Relaxed structures: P-3m1 MgBr2(0001) on Pm-3m KHgF3(100)

5 cells of MgBr2(0001) on 3 of KHgF3(100), with [1-100] along [011]; the film is strained by +0.1% and −3.7% in the plane and +1.3% along its normal. The learned potential PET-MAD placed the film on the substrate, for up to three pairs of terminations. DFT then relaxed up to 6 Å on each side of the interface, with the rest of the substrate held and the rest of the film rigid, and the same atoms of each slab alone.

The interface (30 Br, 45 F, 15 Hg, 15 K and 15 Mg atoms), relaxed in r2SCAN+rVV10:
120
Lattice="4.5102 4.5102 0 -9.0205 4.5102 0 0 0 51.84" pbc="T T F"
F -2.383 2.967 6.663
F 2.127 2.967 6.663
F -2.383 7.477 6.663
K -4.629 4.198 7.024
K -0.119 4.198 7.024
K -4.629 8.708 7.024
F -0.188 1.912 8.419
F -4.698 6.422 8.419
F -0.188 6.422 8.419
Hg -2.447 2.162 8.738
Hg 2.063 2.162 8.738
Hg -2.447 6.672 8.738
F -7.265 4.448 9.265
F -2.755 4.448 9.265
F 1.755 4.448 9.265
F -1.782 2.24 10.909
F -6.292 6.75 10.909
F -1.782 6.75 10.909
K -4.793 4.516 11.069
K -0.283 4.516 11.069
K 4.227 4.515 11.069
F -4.51 2.255 13.137
Hg -2.255 2.255 13.137
F 0 2.255 13.137
Hg 2.255 2.255 13.137
F -6.765 4.51 13.137
F -2.255 4.51 13.137
F 2.255 4.51 13.137
F -4.51 6.765 13.137
Hg -2.255 6.765 13.137
K 0 0 15.392
F -2.255 2.255 15.392
F 2.255 2.255 15.392
K -4.51 4.51 15.392
K 0 4.51 15.392
F -2.255 6.765 15.392
F -4.51 2.255 17.647
Hg -2.255 2.255 17.647
F 0 2.255 17.647
Hg 2.255 2.255 17.647
F -6.765 4.51 17.647
F -2.255 4.51 17.647
F 2.255 4.51 17.647
F -4.51 6.765 17.647
Hg -2.255 6.765 17.647
K 0 0 19.902
F -2.255 2.255 19.902
F 2.255 2.255 19.902
K -4.51 4.51 19.902
K 0 4.51 19.902
F -2.255 6.765 19.902
F -4.51 2.255 22.157
Hg -2.255 2.255 22.157
F 0 2.255 22.157
Hg 2.255 2.255 22.157
F -6.765 4.51 22.157
F -2.255 4.51 22.157
F 2.255 4.51 22.157
F -4.51 6.765 22.157
Hg -2.255 6.765 22.157
K -4.353 8.929 24.163
F -2.868 2.242 24.344
F -6.093 6.975 24.349
K -4.474 4.575 24.401
K -0.219 4.76 24.393
F -2.514 6.493 24.393
F 0.008 2.277 25.769
F -6.839 4.638 26.076
Hg 2.177 2.306 26.437
Hg -2.267 2.215 26.512
F -2.188 4.332 26.501
F -0.277 6.865 26.521
F 2.079 4.587 26.661
Hg -2.367 6.802 26.66
F -4.467 6.717 26.866
Br -1.199 1.82 29.404
Br 2.383 2.717 29.406
Br -3.923 4.525 29.367
Br -0.312 5.426 29.378
Br -3.019 8.166 29.425
Mg -5.411 3.017 30.904
Mg -1.838 3.946 30.896
Mg 1.752 4.841 30.915
Mg -4.508 6.595 30.901
Mg 0.889 1.215 30.977
Br -3.327 2.419 32.445
Br 0.261 3.317 32.449
Br 3.859 4.197 32.428
Br -2.424 6.026 32.445
Br -6.027 5.116 32.457
Br -1.274 1.771 35.727
Br 2.334 2.673 35.727
Br -3.98 4.477 35.727
Br -0.372 5.379 35.727
Br -3.078 8.085 35.727
Mg 0.825 1.164 37.248
Mg -5.49 2.969 37.248
Mg -1.881 3.87 37.248
Mg 1.727 4.773 37.248
Mg -4.588 6.577 37.248
Br -3.391 2.36 38.768
Br 0.217 3.262 38.768
Br 3.826 4.164 38.768
Br -6.097 5.066 38.768
Br -2.489 5.968 38.768
Br -1.301 1.737 42.079
Br 2.307 2.639 42.079
Br -4.008 4.443 42.079
Br -0.399 5.345 42.079
Br -3.106 8.051 42.079
Mg 0.794 1.129 43.601
Mg -5.521 2.933 43.601
Mg -1.913 3.835 43.601
Mg 1.696 4.737 43.601
Mg -4.619 6.541 43.601
Br -3.422 2.322 45.131
Br 0.186 3.224 45.131
Br 3.794 4.127 45.131
Br -6.128 5.029 45.131
Br -2.52 5.931 45.131

The strained slab of P-3m1 MgBr2(0001) alone (30 Br and 15 Mg atoms), relaxed in r2SCAN+rVV10:
45
Lattice="4.5102 4.5102 0 -9.0205 4.5102 0 0 0 28.8" pbc="T T F"
Br -1.248 1.836 6.526
Br 2.362 2.738 6.526
Br -3.954 4.542 6.526
Br -0.345 5.443 6.527
Br -3.051 8.151 6.527
Mg 0.848 1.228 8.056
Mg -5.466 3.032 8.056
Mg -1.859 3.933 8.056
Mg 1.751 4.835 8.055
Mg -4.563 6.64 8.057
Br -3.368 2.419 9.578
Br 0.239 3.322 9.577
Br 3.849 4.223 9.578
Br -6.074 5.126 9.578
Br -2.464 6.027 9.578
Br -1.289 1.79 12.871
Br 2.32 2.692 12.871
Br -3.995 4.496 12.871
Br -0.387 5.398 12.871
Br -3.093 8.104 12.871
Mg 0.81 1.183 14.392
Mg -5.504 2.988 14.392
Mg -1.896 3.89 14.392
Mg 1.712 4.792 14.392
Mg -4.602 6.596 14.392
Br -3.405 2.379 15.912
Br 0.203 3.281 15.912
Br 3.811 4.183 15.912
Br -6.112 5.085 15.912
Br -2.503 5.987 15.912
Br -1.316 1.756 19.223
Br 2.292 2.658 19.223
Br -4.022 4.462 19.223
Br -0.414 5.364 19.223
Br -3.12 8.07 19.223
Mg 0.779 1.148 20.745
Mg -5.535 2.952 20.745
Mg -1.927 3.854 20.745
Mg 1.681 4.756 20.745
Mg -4.633 6.561 20.745
Br -3.437 2.341 22.275
Br 0.171 3.244 22.275
Br 3.78 4.146 22.275
Br -6.143 5.048 22.275
Br -2.535 5.95 22.275

The interface (30 Br, 45 F, 15 Hg, 15 K and 15 Mg atoms), relaxed in r2SCAN+rVV10:
120
Lattice="4.5102 4.5102 0 -9.0205 4.5102 0 0 0 51.84" pbc="T T F"
Hg -2.267 2.246 6.714
Hg 2.244 2.246 6.714
Hg -2.267 6.756 6.714
F -0.011 2.241 6.845
F -6.78 4.5 6.822
F -2.27 4.5 6.822
F 2.241 4.499 6.822
F -4.521 6.751 6.845
F -0.011 6.752 6.845
K -4.516 4.496 8.867
K -0.006 4.496 8.867
K -4.516 9.007 8.867
F -2.257 2.251 8.993
F -6.768 6.761 8.993
F -2.257 6.761 8.993
F -4.51 2.255 11.238
Hg -2.255 2.255 11.238
F 0 2.255 11.238
Hg 2.255 2.255 11.238
F -6.765 4.51 11.238
F -2.255 4.51 11.238
F 2.255 4.51 11.238
F -4.51 6.765 11.238
Hg -2.255 6.765 11.238
K 0 0 13.493
F -2.255 2.255 13.493
F 2.255 2.255 13.493
K -4.51 4.51 13.493
K 0 4.51 13.493
F -2.255 6.765 13.493
F -4.51 2.255 15.748
Hg -2.255 2.255 15.748
F 0 2.255 15.748
Hg 2.255 2.255 15.748
F -6.765 4.51 15.748
F -2.255 4.51 15.748
F 2.255 4.51 15.748
F -4.51 6.765 15.748
Hg -2.255 6.765 15.748
K 0 0 18.003
F -2.255 2.255 18.003
F 2.255 2.255 18.003
K -4.51 4.51 18.003
K 0 4.51 18.003
F -2.255 6.765 18.003
F -4.51 2.255 20.258
Hg -2.255 2.255 20.258
F 0 2.255 20.258
Hg 2.255 2.255 20.258
F -6.765 4.51 20.258
F -2.255 4.51 20.258
F 2.255 4.51 20.258
F -4.51 6.765 20.258
Hg -2.255 6.765 20.258
K -4.814 4.555 22.212
K -0.005 0.059 22.396
F -1.63 2.265 22.426
K 0.241 4.149 22.38
F -6.928 6.409 22.543
F -2.418 7.398 22.488
F -0.083 6.129 24.011
F -3.047 4.498 24.06
F 2.399 4.518 24.196
Hg -2.396 2.339 24.487
Hg -2.215 6.701 24.588
Hg 2.253 2.254 24.798
F -4.496 6.999 24.753
F -0.056 2.409 24.867
F -6.698 4.509 25.259
K -0.242 0.125 26.249
K 0.2 4.641 26.32
K -4.28 4.624 26.377
F -2.883 2.344 26.6
F -2.039 5.955 26.627
F 2.283 3.064 26.861
Br 1.017 1.354 29.372
Br -5.286 3.158 29.361
Br -1.675 4.055 29.369
Br 1.927 4.972 29.4
Br -4.389 6.77 29.351
Mg -3.185 2.549 30.898
Mg 0.412 3.459 30.911
Mg 4.022 4.359 30.912
Mg -5.896 5.252 30.889
Mg -2.291 6.153 30.871
Br -1.091 1.946 32.441
Br 2.516 2.832 32.423
Br -7.406 3.737 32.413
Br -3.798 4.652 32.413
Br -0.201 5.561 32.426
Br 0.98 1.31 35.713
Br -5.335 3.114 35.713
Br -1.726 4.016 35.713
Br 1.882 4.918 35.713
Br -4.432 6.722 35.713
Mg -3.236 2.508 37.234
Mg 0.372 3.41 37.234
Mg 3.981 4.312 37.234
Mg -5.942 5.214 37.234
Mg -2.334 6.116 37.234
Br -1.137 1.899 38.755
Br 2.471 2.802 38.755
Br -3.843 4.606 38.755
Br -0.235 5.508 38.755
Br -2.941 8.214 38.755
Br 0.953 1.276 42.065
Br -5.362 3.08 42.065
Br -1.754 3.982 42.065
Br 1.855 4.884 42.065
Br -4.46 6.688 42.065
Mg -3.267 2.473 43.587
Mg 0.341 3.375 43.587
Mg 3.95 4.277 43.587
Mg -5.973 5.179 43.587
Mg -2.365 6.081 43.587
Br -1.168 1.862 45.117
Br 2.44 2.764 45.117
Br -3.875 4.568 45.117
Br -0.266 5.47 45.117
Br -2.972 8.176 45.117
